Computed properties of CoCu2Al4 (Cmmm)

This crystal was built from RhCu2Al4 (Cmmm; itself a constructed crystal) by replacing Rh by Co.

Method
Structure relaxed by r2SCAN in the program VASP. Also run on that structure: the hybrid HSE06 (VASP). Relaxed separately: the machine-learned potential PET-OMat-S and MS0 (VASP).

Computing times, on virtual CPUs of a shared AMD EPYC server
Method | k-points | One run
r2SCAN (VASP) | 8×8×9 | 3.5 min on 2 CPUs
rSCAN (VASP) | 8×8×9 | 5.4 min on 1 CPU
MS0 (VASP) | 8×8×9 | 4.8 min on 2 CPUs
HSE06 (VASP) | 6×6×8 | 5.9 min on 16 CPUs
PET-OMat-S | n/a | under 1 s on 1 CPU
One run is the wall time to compute the 7-atom cell from scratch, at fixed geometry with those k-points, plus any analysis of its bands, orbitals and charges, which differs between methods. HSE06 (VASP) takes its exact exchange from every second k-point along each axis.

The properties listed below are for a state with no moment on Co. HSE06 tends to make a metal's bands too wide and its moments too large, so a GGA is often nearer to measurement. MS0 is the first meta-GGA “made simple”. The density of states is a broadened average over interpolated bands, and can be 20% or more from the value at the Fermi level itself.

Structure
data_CoCu2Al4
_symmetry_space_group_name_H-M 'Cmmm'
_symmetry_Int_Tables_number 65
_cell_length_a 5.982
_cell_length_b 7.923
_cell_length_c 3.99
_cell_angle_alpha 90
_cell_angle_beta 90
_cell_angle_gamma 90
loop_
_atom_site_label
_atom_site_fract_x
_atom_site_fract_y
_atom_site_fract_z
Al1 0.25 0.25 0
Al2 0.2692 0 0.5
Cu1 0 0.2347 0.5
Co1 0 0 0

Stability
At 0 K, PET-OMat-S finds no imaginary vibration in a supercell of 56 atoms.

Properties
Property | r2SCAN | HSE06 | PET-OMat-S | MS0
Formation energy (eV/atom) | −0.329 | n/a | −0.326 | −0.373
Volume per atom (Å³) | 13.51 | n/a | 13.87 | 13.43
Bulk modulus (GPa) | n/a | n/a | 122 | n/a
Density of states at E_F (states/eV per atom) | 0.27 | 0.19 | n/a | 0.27

It has no band gap in r2SCAN. It has none in HSE06 either. RPA@r2SCAN in the program VASP has no result, as it didn't converge within the allowed steps.